Relaxed structures: Pm-3m ScPt(110) on C2/m CuAl(001)

6 cells of ScPt(110) on 4 of CuAl(001), with [1-12] along [010]; the film is strained by +5.0% and +1.1% in the plane and −2.4% along its normal. The learned potential PET-MAD placed the film on the substrate, for up to three pairs of terminations. DFT then relaxed up to 6 Å on each side of the interface, with the rest of the substrate held and the rest of the film rigid, and the same atoms of each slab alone.

The interface (60 Al, 60 Cu, 30 Pt and 30 Sc atoms), relaxed in r2SCAN+rVV10:
180
Lattice="-8.1243 0 0 0 -11.932 0 0 0 40.32" pbc="T T F"
Cu -4.069 -11.642 7.169
Cu -0.007 -11.642 7.169
Al -6.1 -10.246 7.163
Al -2.038 -10.246 7.163
Cu -6.101 -5.676 7.169
Cu -2.038 -5.676 7.169
Al -4.069 -4.28 7.163
Al -0.007 -4.28 7.163
Al -4.068 -7.05 7.308
Al -0.006 -7.05 7.308
Al -6.099 -1.084 7.308
Al -2.037 -1.084 7.308
Cu -4.067 -9.438 8.313
Cu -0.005 -9.438 8.313
Cu -6.098 -3.472 8.313
Cu -2.036 -3.472 8.313
Cu -6.098 -7.894 8.36
Cu -2.036 -7.894 8.36
Cu -4.067 -1.928 8.36
Cu -0.005 -1.928 8.36
Al -4.063 -11.746 9.656
Al 0 -11.746 9.656
Al -6.093 -5.78 9.656
Al -2.031 -5.78 9.656
Al -6.095 -9.725 9.901
Al -2.032 -9.725 9.901
Al -4.064 -3.759 9.901
Al -0.001 -3.759 9.901
Al -4.066 -7.752 10.146
Al -0.004 -7.752 10.146
Al -6.097 -1.786 10.146
Al -2.035 -1.786 10.146
Cu -6.095 -11.608 11.361
Cu -2.033 -11.608 11.361
Cu -4.064 -9.999 11.395
Cu -0.001 -9.999 11.395
Cu -4.064 -5.642 11.361
Cu -0.002 -5.642 11.361
Cu -6.095 -4.033 11.395
Cu -2.033 -4.033 11.395
Al -6.093 -9.248 12.702
Al -2.031 -9.248 12.702
Cu -4.062 -7.804 12.676
Cu 0 -7.804 12.676
Al -6.093 -6.361 12.65
Al -2.031 -6.361 12.65
Al -4.062 -3.282 12.702
Al 0 -3.282 12.702
Cu -6.093 -1.838 12.676
Cu -2.031 -1.838 12.676
Al -4.062 -0.395 12.65
Al 0 -0.395 12.65
Cu -6.093 -11.583 13.954
Cu -2.031 -11.583 13.954
Cu -4.062 -9.945 14.022
Cu 0 -9.945 14.022
Cu -4.062 -5.617 13.954
Cu 0 -5.617 13.954
Cu -6.093 -3.979 14.022
Cu -2.031 -3.979 14.022
Al -4.062 -7.863 15.266
Al 0 -7.863 15.266
Al -6.093 -1.897 15.266
Al -2.031 -1.897 15.266
Al -4.062 -11.819 15.481
Al 0 -11.819 15.481
Al -6.093 -5.853 15.481
Al -2.031 -5.853 15.481
Al -6.093 -9.809 15.697
Al -2.031 -9.809 15.697
Al -4.062 -3.844 15.697
Al 0 -3.844 15.697
Cu -6.093 -7.728 16.941
Cu -2.031 -7.728 16.941
Cu -4.062 -1.762 16.941
Cu 0 -1.762 16.941
Cu -4.062 -6.09 17.008
Cu 0 -6.09 17.008
Cu -6.093 -0.124 17.008
Cu -2.031 -0.124 17.008
Al -8.118 -8.424 18.242
Cu -4.075 -3.926 18.227
Al -2.007 -2.476 18.237
Al -8.109 -11.318 18.333
Al -4.045 -11.302 18.322
Cu -6.078 -9.878 18.258
Cu -2.023 -9.877 18.282
Al -4.074 -8.417 18.274
Al -2.039 -5.375 18.337
Cu -8.122 -3.92 18.302
Al -6.091 -2.486 18.257
Al -6.128 -5.381 18.371
Cu -4.012 -1.72 19.497
Cu -2.03 -7.782 19.614
Cu -6.131 -7.683 19.632
Cu -0.059 -6.191 19.614
Cu -4.12 -6.117 19.571
Cu -8.078 -1.701 19.603
Cu -6.059 -0.14 19.559
Cu -2.006 -0.087 19.57
Al -4.035 -3.933 20.734
Al -6.013 -10.062 20.834
Cu -0.04 -8.745 20.845
Al -7.948 -4.048 20.847
Al -2.112 -10.055 21.057
Al -4.019 -8.013 21.101
Al -6.008 -1.877 21.135
Al -1.93 -1.9 21.084
Al -2.241 -5.874 21.163
Al -4.047 -0.006 21.296
Al -8.103 -11.811 21.466
Al -8.007 -6.469 22.09
Al -5.218 -5.932 22.097
Cu -6.231 -8.133 22.178
Cu -1.902 -7.981 22.417
Cu -1.878 -3.876 22.377
Cu -8.025 -2.202 22.445
Cu -3.89 -2.185 22.4
Cu -4.148 -9.877 22.515
Cu -5.97 -3.763 22.459
Sc -7.906 -9.8 23.836
Sc -2.616 -0.115 24.027
Sc -2.505 -5.89 24.194
Sc -7.931 -4.206 24.282
Pt -8.044 -0.481 24.257
Sc -5.017 -7.968 24.426
Pt -7.766 -7.115 24.423
Sc -5.552 -1.846 24.389
Pt -5.249 -10.978 24.517
Pt -2.473 -9.354 24.453
Pt -5.152 -5.102 24.506
Pt -2.651 -2.93 24.552
Sc -1.226 -7.989 26.447
Sc -1.097 -1.923 26.423
Pt -1.196 -10.916 26.483
Pt -6.672 -8.974 26.47
Pt -1.222 -4.94 26.511
Pt -6.639 -3.195 26.535
Pt -3.862 -0.982 26.504
Sc -6.69 -11.831 26.56
Sc -3.905 -10.03 26.578
Pt -3.833 -6.805 26.572
Sc -6.613 -6.032 26.584
Sc -3.906 -3.92 26.563
Sc -2.556 -11.923 28.758
Pt -5.265 -10.928 28.758
Sc -7.973 -9.934 28.758
Pt -2.556 -8.94 28.758
Sc -5.265 -7.945 28.758
Pt -7.973 -6.951 28.758
Sc -2.556 -5.957 28.758
Pt -5.265 -4.962 28.758
Sc -7.973 -3.968 28.758
Pt -2.556 -2.974 28.758
Sc -5.265 -1.979 28.758
Pt -7.973 -0.985 28.758
Sc -6.615 -11.928 30.998
Pt -1.199 -10.937 31.035
Sc -3.907 -9.94 30.998
Pt -6.616 -8.948 31.035
Sc -1.199 -7.951 30.998
Pt -3.907 -6.96 31.035
Sc -6.615 -5.962 30.998
Pt -1.199 -4.971 31.035
Sc -3.907 -3.974 30.998
Pt -6.616 -2.982 31.035
Sc -1.199 -1.985 30.998
Pt -3.907 -0.994 31.035
Pt -5.264 -10.933 33.035
Pt -2.556 -8.944 33.035
Pt -7.972 -6.956 33.035
Pt -5.264 -4.967 33.035
Pt -2.556 -2.978 33.035
Pt -7.972 -0.99 33.035
Sc -2.554 -11.926 33.234
Sc -7.97 -9.937 33.234
Sc -5.262 -7.949 33.234
Sc -2.554 -5.96 33.234
Sc -7.97 -3.971 33.234
Sc -5.262 -1.983 33.234

The strained slab of Pm-3m ScPt(110) alone (30 Pt and 30 Sc atoms), relaxed in r2SCAN+rVV10:
60
Lattice="-8.1243 0 0 0 -11.932 0 0 0 22.4" pbc="T T F"
Sc -2.55 -11.888 6.724
Sc -7.966 -9.899 6.724
Sc -5.258 -7.911 6.724
Sc -2.55 -5.922 6.724
Sc -7.966 -3.933 6.724
Sc -5.258 -1.944 6.724
Pt -5.262 -10.895 6.922
Pt -2.553 -8.906 6.922
Pt -7.97 -6.917 6.922
Pt -5.262 -4.929 6.922
Pt -2.553 -2.94 6.922
Pt -7.97 -0.951 6.922
Pt -1.196 -10.895 8.928
Pt -6.612 -8.906 8.928
Pt -3.904 -6.918 8.928
Pt -1.196 -4.929 8.928
Pt -6.612 -2.94 8.928
Pt -3.904 -0.952 8.928
Sc -6.613 -11.89 8.96
Sc -3.905 -9.902 8.96
Sc -1.196 -7.913 8.96
Sc -6.613 -5.924 8.96
Sc -3.905 -3.936 8.96
Sc -1.196 -1.947 8.96
Sc -2.551 -11.887 11.199
Pt -5.259 -10.893 11.199
Sc -7.967 -9.898 11.199
Pt -2.551 -8.904 11.199
Sc -5.259 -7.91 11.199
Pt -7.967 -6.915 11.199
Sc -2.551 -5.921 11.199
Pt -5.259 -4.927 11.199
Sc -7.967 -3.932 11.199
Pt -2.551 -2.938 11.199
Sc -5.259 -1.944 11.199
Pt -7.967 -0.949 11.199
Sc -6.61 -11.893 13.44
Sc -3.902 -9.904 13.44
Sc -1.194 -7.915 13.44
Sc -6.61 -5.927 13.44
Sc -3.902 -3.938 13.44
Sc -1.194 -1.949 13.44
Pt -1.194 -10.901 13.476
Pt -6.61 -8.912 13.476
Pt -3.902 -6.924 13.476
Pt -1.194 -4.935 13.476
Pt -6.61 -2.946 13.476
Pt -3.902 -0.958 13.476
Pt -5.259 -10.897 15.476
Pt -2.55 -8.909 15.476
Pt -7.967 -6.92 15.476
Pt -5.259 -4.931 15.476
Pt -2.55 -2.943 15.476
Pt -7.967 -0.954 15.476
Sc -2.548 -11.89 15.676
Sc -7.965 -9.902 15.676
Sc -5.256 -7.913 15.676
Sc -2.548 -5.924 15.676
Sc -7.965 -3.936 15.676
Sc -5.256 -1.947 15.676

The interface (60 Al, 60 Cu, 30 Pt and 30 Sc atoms), relaxed in r2SCAN+rVV10:
180
Lattice="-8.1243 0 0 0 -11.932 0 0 0 40.32" pbc="T T F"
Cu -4.063 -9.511 7.01
Cu -0.001 -9.511 7.01
Cu -6.094 -3.545 7.01
Cu -2.032 -3.545 7.01
Cu -6.097 -7.901 7.058
Cu -2.035 -7.901 7.058
Cu -4.066 -1.935 7.058
Cu -0.004 -1.935 7.058
Al -4.065 -11.751 8.136
Al -0.003 -11.751 8.136
Al -6.096 -5.785 8.136
Al -2.034 -5.785 8.136
Al -6.095 -9.921 8.209
Al -2.033 -9.921 8.209
Al -4.064 -3.955 8.209
Al -0.002 -3.955 8.209
Al -4.068 -7.672 8.546
Al -0.006 -7.672 8.546
Al -6.099 -1.706 8.546
Al -2.037 -1.706 8.546
Cu -6.095 -11.586 9.876
Cu -2.033 -11.586 9.876
Cu -4.065 -9.973 9.874
Cu -0.002 -9.973 9.874
Cu -4.064 -5.62 9.876
Cu -0.002 -5.62 9.876
Cu -6.096 -4.007 9.874
Cu -2.034 -4.007 9.874
Al -6.094 -9.228 11.15
Al -2.032 -9.228 11.15
Cu -4.065 -7.801 11.139
Cu -0.003 -7.801 11.139
Al -6.094 -6.374 11.097
Al -2.031 -6.374 11.097
Al -4.063 -3.262 11.15
Al -0.001 -3.262 11.15
Cu -6.096 -1.835 11.139
Cu -2.034 -1.835 11.139
Al -4.063 -0.408 11.097
Al 0 -0.408 11.097
Cu -6.093 -11.583 12.404
Cu -2.031 -11.583 12.404
Cu -4.062 -5.617 12.404
Cu 0 -5.617 12.404
Cu -4.062 -9.945 12.471
Cu 0 -9.945 12.471
Cu -6.093 -3.979 12.471
Cu -2.031 -3.979 12.471
Al -4.062 -7.863 13.715
Al 0 -7.863 13.715
Al -6.093 -1.897 13.715
Al -2.031 -1.897 13.715
Al -4.062 -11.819 13.931
Al 0 -11.819 13.931
Al -6.093 -5.853 13.931
Al -2.031 -5.853 13.931
Al -6.093 -9.809 14.146
Al -2.031 -9.809 14.146
Al -4.062 -3.844 14.146
Al 0 -3.844 14.146
Cu -6.093 -7.728 15.39
Cu -2.031 -7.728 15.39
Cu -4.062 -1.762 15.39
Cu 0 -1.762 15.39
Cu -4.062 -6.09 15.458
Cu 0 -6.09 15.458
Cu -6.093 -0.124 15.458
Cu -2.031 -0.124 15.458
Cu -6.093 -9.868 16.736
Cu -2.031 -9.868 16.736
Al -4.062 -8.424 16.71
Al 0 -8.424 16.71
Cu -4.062 -3.902 16.736
Cu 0 -3.902 16.736
Al -6.093 -2.458 16.71
Al -2.031 -2.458 16.71
Al -4.062 -11.312 16.762
Al 0 -11.312 16.762
Al -6.093 -5.346 16.762
Al -2.031 -5.346 16.762
Cu -6.108 -7.713 18.046
Cu -2.042 -7.681 18.029
Cu -0.004 -1.706 18.009
Cu -2.004 -0.101 18.038
Cu -4.065 -6.104 18.055
Cu -0.017 -6.053 18.083
Cu -4.035 -1.758 18.056
Cu -6.097 -0.068 18.067
Al -2.01 -9.933 19.284
Al -4.032 -4.062 19.279
Al -0.029 -3.931 19.334
Al -6.078 -9.942 19.372
Al -0.053 -8.01 19.517
Al -6.128 -1.951 19.516
Al -4.044 -11.84 19.619
Al -4.098 -7.894 19.629
Al -1.934 -1.884 19.654
Al -8.021 -11.872 19.805
Al -6.187 -5.965 19.763
Al -1.976 -5.922 19.818
Cu -4.048 -2.226 20.779
Cu -6.091 -3.885 20.858
Cu -3.964 -9.853 21.002
Cu -6.227 -8.171 21.063
Cu -2.11 -8.217 21.067
Cu -0.059 -9.814 21.213
Cu -2.031 -3.795 21.163
Cu -8.08 -2.184 21.197
Al -1.845 -11.605 21.665
Cu -4.157 -0.075 22.046
Al -0.225 -7.197 22.132
Cu -6.106 -6.05 22.324
Cu -2.392 -6.015 22.292
Al -8.022 -4.416 22.293
Al -4.207 -4.364 22.305
Al -5.846 -1.841 22.377
Cu -7.702 -0.113 22.435
Al -5.946 -10.276 22.477
Al -4.214 -7.802 22.489
Al -2.941 -2.032 23.003
Sc -1.892 -9.627 23.922
Pt -1.76 -0.344 24.256
Sc -6.972 -7.979 24.445
Sc -1.897 -4.316 24.416
Pt -4.562 -9.333 24.509
Pt -1.52 -7.076 24.465
Pt -4.841 -3.07 24.461
Sc -7.698 -2.062 24.516
Pt -7.397 -10.683 24.575
Pt -7.237 -5.059 24.58
Sc -4.807 -0.139 24.575
Sc -4.472 -5.99 24.657
Sc -3.122 -1.991 26.495
Pt -3.174 -10.907 26.571
Pt -0.54 -8.995 26.608
Sc -3.183 -8.062 26.593
Sc -0.532 -11.875 26.681
Sc -0.535 -6.071 26.711
Pt -3.263 -4.803 26.737
Sc -5.974 -4.016 26.734
Pt -0.564 -3.256 26.699
Pt -6.002 -1.254 26.694
Sc -5.941 -9.987 26.758
Pt -5.936 -6.951 26.751
Pt -7.325 -10.943 28.909
Sc -1.909 -9.948 28.909
Pt -4.617 -8.954 28.909
Sc -7.325 -7.96 28.909
Pt -1.909 -6.965 28.909
Sc -4.617 -5.971 28.909
Pt -7.325 -4.977 28.909
Sc -1.909 -3.982 28.909
Pt -4.617 -2.988 28.909
Sc -7.325 -1.994 28.909
Pt -1.909 -0.999 28.909
Sc -4.617 -0.005 28.909
Sc -5.968 -9.954 31.149
Sc -3.26 -7.965 31.149
Sc -0.552 -5.977 31.149
Sc -5.968 -3.988 31.149
Sc -3.26 -1.999 31.149
Sc -0.552 -0.011 31.149
Pt -3.26 -10.951 31.186
Pt -0.552 -8.963 31.186
Pt -5.968 -6.974 31.186
Pt -3.26 -4.985 31.186
Pt -0.552 -2.997 31.186
Pt -5.968 -1.008 31.186
Pt -7.325 -10.947 33.186
Pt -4.617 -8.959 33.186
Pt -1.909 -6.97 33.186
Pt -7.325 -4.981 33.186
Pt -4.617 -2.993 33.186
Pt -1.909 -1.004 33.186
Sc -1.906 -9.952 33.386
Sc -7.323 -7.963 33.386
Sc -4.615 -5.974 33.386
Sc -1.906 -3.986 33.386
Sc -7.323 -1.997 33.386
Sc -4.615 -0.008 33.386

The interface (60 Al, 60 Cu, 30 Pt and 30 Sc atoms), relaxed in r2SCAN+rVV10:
180
Lattice="-8.1243 0 0 0 -11.932 0 0 0 40.32" pbc="T T F"
Al -4.065 -11.887 7.147
Al -0.003 -11.887 7.147
Al -6.096 -5.921 7.147
Al -2.034 -5.921 7.147
Al -6.099 -9.642 7.156
Al -2.037 -9.642 7.156
Al -4.068 -3.676 7.156
Al -0.006 -3.676 7.156
Al -4.069 -7.795 7.512
Al -0.007 -7.795 7.512
Al -6.1 -1.829 7.512
Al -2.038 -1.829 7.512
Cu -6.095 -11.578 8.711
Cu -2.033 -11.578 8.711
Cu -4.065 -9.969 8.748
Cu -0.003 -9.969 8.748
Cu -4.064 -5.612 8.711
Cu -0.002 -5.612 8.711
Cu -6.096 -4.003 8.748
Cu -2.034 -4.003 8.748
Al -6.095 -6.348 10.022
Al -2.033 -6.348 10.022
Al -4.064 -0.382 10.022
Al -0.002 -0.382 10.022
Al -6.096 -9.224 10.057
Al -2.033 -9.224 10.057
Cu -4.066 -7.782 10.088
Cu -0.004 -7.782 10.088
Al -4.064 -3.258 10.057
Al -0.002 -3.258 10.057
Cu -6.098 -1.816 10.088
Cu -2.035 -1.816 10.088
Cu -6.095 -11.566 11.347
Cu -2.033 -11.566 11.347
Cu -4.064 -5.6 11.347
Cu -0.002 -5.6 11.347
Cu -4.064 -9.953 11.371
Cu -0.002 -9.953 11.371
Cu -6.095 -3.987 11.371
Cu -2.033 -3.987 11.371
Al -4.062 -7.863 12.618
Al 0 -7.863 12.618
Al -6.093 -1.897 12.618
Al -2.031 -1.897 12.618
Al -4.062 -11.819 12.834
Al 0 -11.819 12.834
Al -6.093 -5.853 12.834
Al -2.031 -5.853 12.834
Al -6.093 -9.809 13.049
Al -2.031 -9.809 13.049
Al -4.062 -3.844 13.049
Al 0 -3.844 13.049
Cu -6.093 -7.728 14.293
Cu -2.031 -7.728 14.293
Cu -4.062 -1.762 14.293
Cu 0 -1.762 14.293
Cu -4.062 -6.09 14.361
Cu 0 -6.09 14.361
Cu -6.093 -0.124 14.361
Cu -2.031 -0.124 14.361
Cu -6.093 -9.868 15.639
Cu -2.031 -9.868 15.639
Al -4.062 -8.424 15.613
Al 0 -8.424 15.613
Cu -4.062 -3.902 15.639
Cu 0 -3.902 15.639
Al -6.093 -2.458 15.613
Al -2.031 -2.458 15.613
Al -4.062 -11.312 15.665
Al 0 -11.312 15.665
Al -6.093 -5.346 15.665
Al -2.031 -5.346 15.665
Cu -6.093 -7.68 16.917
Cu -2.031 -7.68 16.917
Cu -4.062 -1.714 16.917
Cu 0 -1.714 16.917
Cu -4.062 -6.043 16.984
Cu 0 -6.043 16.984
Cu -6.093 -0.077 16.984
Cu -2.031 -0.077 16.984
Al -6.096 -9.934 18.218
Al -4.056 -3.971 18.178
Al -0.022 -4.003 18.216
Al -2.021 -9.94 18.265
Al -6.093 -1.998 18.381
Al -2.04 -1.927 18.448
Al -4.041 -7.928 18.464
Al -0.011 -7.917 18.475
Al -8.11 -11.838 18.62
Al -4.089 -11.846 18.638
Al -6.089 -5.926 18.715
Al -2.027 -5.92 18.695
Cu -4.038 -2.191 19.838
Cu -0.024 -2.124 19.757
Cu -8.11 -9.815 19.94
Cu -6.089 -8.179 19.922
Cu -6.231 -3.839 19.911
Cu -1.948 -3.822 19.91
Cu -4.053 -9.799 19.966
Cu -2.027 -8.195 20.017
Al -4.122 -4.632 20.948
Al -6.108 -1.46 21.088
Cu -2.046 -6.007 21.219
Cu -8.108 -0.052 21.172
Cu -4.015 -0.032 21.164
Al -6.064 -10.65 21.345
Al -4.039 -7.464 21.334
Al -0.006 -7.533 21.334
Cu -6.117 -6.054 21.361
Al -2.016 -1.458 21.429
Al -1.973 -10.501 21.488
Cu -8.116 -2.498 22.156
Al -0.032 -4.97 22.32
Cu -2.277 -3.847 22.335
Cu -6 -3.73 22.344
Cu -4.153 -2.244 22.262
Cu -6.001 -8.404 22.374
Cu -4.011 -9.798 22.529
Cu -8.045 -9.72 22.552
Cu -2.035 -8.011 22.678
Pt -0.864 -0.179 23.624
Sc -4.19 -5.518 23.929
Sc -3.581 -0.104 24.002
Pt -6.187 -10.759 24.104
Pt -1.44 -5.881 24.234
Sc -6.486 -1.515 24.173
Pt -4.264 -8.095 24.357
Sc -7.23 -7.398 24.379
Pt -6.794 -4.627 24.548
Sc -1.19 -3.088 24.494
Sc -1.622 -9.627 24.6
Pt -3.884 -2.816 24.612
Sc -8.028 -11.538 26.333
Sc -5.337 -9.508 26.363
Sc -2.701 -7.374 26.445
Pt -5.295 -0.441 26.442
Pt -5.461 -6.474 26.499
Pt -0.006 -8.641 26.623
Sc -0.08 -5.46 26.613
Pt -2.761 -4.592 26.555
Sc -5.405 -3.57 26.593
Pt -7.968 -2.41 26.646
Sc -2.668 -1.523 26.642
Pt -2.747 -10.688 26.672
Sc -4.064 -11.458 28.773
Pt -6.772 -10.464 28.773
Sc -1.356 -9.47 28.773
Pt -4.064 -8.475 28.773
Sc -6.772 -7.481 28.773
Pt -1.356 -6.487 28.773
Sc -4.064 -5.492 28.773
Pt -6.772 -4.498 28.773
Sc -1.356 -3.504 28.773
Pt -4.064 -2.509 28.773
Sc -6.772 -1.515 28.773
Pt -1.356 -0.521 28.773
Sc -8.123 -11.464 31.014
Sc -5.415 -9.476 31.014
Sc -2.707 -7.487 31.014
Sc -8.123 -5.498 31.014
Sc -5.415 -3.51 31.014
Sc -2.707 -1.521 31.014
Pt -2.707 -10.473 31.05
Pt -8.123 -8.484 31.05
Pt -5.415 -6.495 31.05
Pt -2.707 -4.507 31.05
Pt -8.123 -2.518 31.05
Pt -5.415 -0.529 31.05
Pt -6.772 -10.469 33.05
Pt -4.064 -8.48 33.05
Pt -1.355 -6.491 33.05
Pt -6.772 -4.503 33.05
Pt -4.064 -2.514 33.05
Pt -1.355 -0.525 33.05
Sc -4.061 -11.462 33.25
Sc -1.353 -9.473 33.25
Sc -6.77 -7.484 33.25
Sc -4.061 -5.496 33.25
Sc -1.353 -3.507 33.25
Sc -6.77 -1.518 33.25
